Relaxed surfaces of SrPd3Bi2 (C2/m)

Miller indices refer to the conventional cell with roughly a = 17.4 Å, b = 4.9 Å, c = 6.7 Å, beta = 98.8°. A slab's termination, or an adsorbate's site, needn't be the most stable one. Unless it was free, the lattice is the bulk crystal's, which may come from another functional.

A (20-1) slab (8 Bi, 12 Pd and 4 Sr atoms), relaxed in r2SCAN:
24
Lattice="4.8146 0 0 2.4073 9.9408 0 0 0 25.912" pbc="T T F"
Sr 4.815 5.319 8.023
Bi 2.409 8.139 8.504
Pd 2.406 0.065 8.788
Bi 2.407 2.851 8.767
Pd 4.817 7.561 9.924
Pd 2.408 5.807 10.008
Pd 4.813 0.333 10.206
Pd 4.814 3.031 10.159
Bi 2.406 0.688 11.457
Pd 2.407 3.509 11.604
Bi 4.815 5.357 11.599
Sr 2.408 7.844 12.381
Sr 4.814 2.097 13.531
Bi 2.407 4.584 14.313
Pd 4.815 6.431 14.308
Bi 4.816 9.252 14.455
Pd 2.409 9.608 15.706
Pd 2.408 6.91 15.753
Pd 4.814 4.134 15.904
Pd 2.405 2.38 15.988
Bi 4.815 7.09 17.145
Pd 4.816 9.876 17.124
Bi 4.813 1.802 17.408
Sr 2.407 4.621 17.889

A (20-1) slab with S added as an adsorbate (16 Bi, 24 Pd, 1 S and 8 Sr atoms), relaxed in r2SCAN with the first 32 atoms held:
49
Lattice="9.6292 0 0 2.4073 9.9408 0 0 0 25.912" pbc="T T F"
Sr 4.815 5.319 6.773
Sr 9.63 5.319 6.773
Bi 2.409 8.139 7.254
Bi 7.224 8.139 7.254
Pd 2.406 0.065 7.538
Pd 7.22 0.065 7.538
Bi 2.407 2.851 7.517
Bi 7.221 2.851 7.517
Pd 4.817 7.561 8.674
Pd 9.631 7.561 8.674
Pd 2.408 5.807 8.758
Pd 7.223 5.807 8.758
Pd 4.814 3.031 8.909
Pd 9.628 3.031 8.909
Pd 4.813 0.333 8.956
Pd 9.628 0.333 8.956
Bi 2.406 0.688 10.207
Bi 7.221 0.688 10.207
Bi 4.815 5.357 10.349
Bi 9.629 5.357 10.349
Pd 2.407 3.509 10.354
Pd 7.221 3.509 10.354
Sr 2.408 7.844 11.131
Sr 7.222 7.844 11.131
Sr 4.814 2.097 12.281
Sr 9.629 2.097 12.281
Bi 2.407 4.584 13.063
Bi 7.222 4.584 13.063
Pd 4.815 6.431 13.058
Pd 9.63 6.431 13.058
Bi 4.816 9.252 13.205
Bi 9.63 9.252 13.205
Pd 2.405 9.448 14.415
Pd 9.65 4.018 14.473
Pd 7.213 6.921 14.482
Pd 7.211 9.626 14.48
Pd 2.431 6.765 14.619
Pd 2.427 2.373 14.756
Pd 7.174 2.513 14.805
Pd 4.756 4.241 14.776
Bi 9.632 7.255 15.832
Pd 7.242 0.047 15.858
Bi 4.837 7.043 15.916
Pd 4.771 9.829 15.878
Bi 4.814 1.836 16.137
Bi 9.607 1.755 16.085
Sr 7.379 4.663 16.84
Sr 2.272 4.562 16.865
S 9.613 3.53 18.162

A (20-1) slab with S added as an adsorbate (16 Bi, 24 Pd, 1 S and 8 Sr atoms), relaxed in r2SCAN with the first 32 atoms held:
49
Lattice="9.6292 0 0 2.4073 9.9408 0 0 0 25.912" pbc="T T F"
Sr 4.815 5.319 6.773
Sr 9.63 5.319 6.773
Bi 2.409 8.139 7.254
Bi 7.224 8.139 7.254
Pd 2.406 0.065 7.538
Pd 7.22 0.065 7.538
Bi 2.407 2.851 7.517
Bi 7.221 2.851 7.517
Pd 4.817 7.561 8.674
Pd 9.631 7.561 8.674
Pd 2.408 5.807 8.758
Pd 7.223 5.807 8.758
Pd 4.814 3.031 8.909
Pd 9.628 3.031 8.909
Pd 4.813 0.333 8.956
Pd 9.628 0.333 8.956
Bi 2.406 0.688 10.207
Bi 7.221 0.688 10.207
Bi 4.815 5.357 10.349
Bi 9.629 5.357 10.349
Pd 2.407 3.509 10.354
Pd 7.221 3.509 10.354
Sr 2.408 7.844 11.131
Sr 7.222 7.844 11.131
Sr 4.814 2.097 12.281
Sr 9.629 2.097 12.281
Bi 2.407 4.584 13.063
Bi 7.222 4.584 13.063
Pd 4.815 6.431 13.058
Pd 9.63 6.431 13.058
Bi 4.816 9.252 13.205
Bi 9.63 9.252 13.205
Pd 4.833 4.045 14.513
Pd 2.414 6.876 14.537
Pd 7.219 9.487 14.481
Pd 2.406 9.602 14.456
Pd 7.217 6.79 14.588
Pd 7.239 2.351 14.713
Pd 9.586 4.21 14.749
Pd 2.378 2.479 14.752
Pd 2.395 0.074 15.898
Bi 9.626 7.032 15.919
Bi 4.822 7.256 15.9
Pd 9.634 9.827 15.866
Bi 4.808 1.731 16.05
Bi 9.627 1.819 16.138
Sr 2.483 4.637 16.847
Sr 7.119 4.565 16.851
S 4.816 5.63 18.07

A (20-1) slab (16 Bi, 24 Pd and 8 Sr atoms), relaxed in HSE06+D4 with the first 32 atoms held:
48
Lattice="9.6292 0 0 2.4073 9.9408 0 0 0 25.912" pbc="T T F"
Sr 4.815 5.319 6.773
Sr 9.63 5.319 6.773
Bi 2.409 8.139 7.254
Bi 7.224 8.139 7.254
Pd 2.406 0.065 7.538
Pd 7.22 0.065 7.538
Bi 2.407 2.851 7.517
Bi 7.221 2.851 7.517
Pd 4.817 7.561 8.674
Pd 9.631 7.561 8.674
Pd 2.408 5.807 8.758
Pd 7.223 5.807 8.758
Pd 4.814 3.031 8.909
Pd 9.628 3.031 8.909
Pd 4.813 0.333 8.956
Pd 9.628 0.333 8.956
Bi 2.406 0.688 10.207
Bi 7.221 0.688 10.207
Bi 4.815 5.357 10.349
Bi 9.629 5.357 10.349
Pd 2.407 3.509 10.354
Pd 7.221 3.509 10.354
Sr 2.408 7.844 11.131
Sr 7.222 7.844 11.131
Sr 4.814 2.097 12.281
Sr 9.629 2.097 12.281
Bi 2.407 4.584 13.063
Bi 7.222 4.584 13.063
Pd 4.815 6.431 13.058
Pd 9.63 6.431 13.058
Bi 4.816 9.252 13.205
Bi 9.63 9.252 13.205
Pd 2.407 6.933 14.426
Pd 7.222 6.933 14.426
Pd 2.405 9.625 14.401
Pd 7.219 9.625 14.401
Pd 4.816 4.123 14.576
Pd 9.631 4.123 14.576
Pd 2.402 2.351 14.661
Pd 7.217 2.351 14.661
Bi 4.814 7.092 15.789
Bi 9.629 7.092 15.789
Pd 4.813 9.866 15.856
Pd 9.627 9.866 15.856
Bi 4.812 1.823 16.062
Bi 9.627 1.823 16.062
Sr 2.408 4.618 16.559
Sr 7.222 4.618 16.559

A (20-1) slab with S added as an adsorbate (16 Bi, 24 Pd, 1 S and 8 Sr atoms), relaxed in HSE06+D4 with the first 32 atoms held:
49
Lattice="9.6292 0 0 2.4073 9.9408 0 0 0 25.912" pbc="T T F"
Sr 4.815 5.319 6.773
Sr 9.63 5.319 6.773
Bi 2.409 8.139 7.254
Bi 7.224 8.139 7.254
Pd 2.406 0.065 7.538
Pd 7.22 0.065 7.538
Bi 2.407 2.851 7.517
Bi 7.221 2.851 7.517
Pd 4.817 7.561 8.674
Pd 9.631 7.561 8.674
Pd 2.408 5.807 8.758
Pd 7.223 5.807 8.758
Pd 4.814 3.031 8.909
Pd 9.628 3.031 8.909
Pd 4.813 0.333 8.956
Pd 9.628 0.333 8.956
Bi 2.406 0.688 10.207
Bi 7.221 0.688 10.207
Bi 4.815 5.357 10.349
Bi 9.629 5.357 10.349
Pd 2.407 3.509 10.354
Pd 7.221 3.509 10.354
Sr 2.408 7.844 11.131
Sr 7.222 7.844 11.131
Sr 4.814 2.097 12.281
Sr 9.629 2.097 12.281
Bi 2.407 4.584 13.063
Bi 7.222 4.584 13.063
Pd 4.815 6.431 13.058
Pd 9.63 6.431 13.058
Bi 4.816 9.252 13.205
Bi 9.63 9.252 13.205
Pd 9.645 4.05 14.43
Pd 7.222 6.908 14.437
Pd 2.404 9.471 14.361
Pd 7.216 9.603 14.428
Pd 4.789 4.18 14.635
Pd 2.419 6.793 14.556
Pd 2.409 2.346 14.657
Pd 7.202 2.452 14.708
Bi 9.625 7.239 15.745
Bi 4.84 7.08 15.8
Pd 7.245 0.027 15.858
Pd 4.773 9.848 15.862
Bi 4.809 1.835 16.018
Bi 9.615 1.786 15.976
Sr 2.33 4.547 16.746
Sr 7.322 4.638 16.724
S 9.616 3.571 17.971
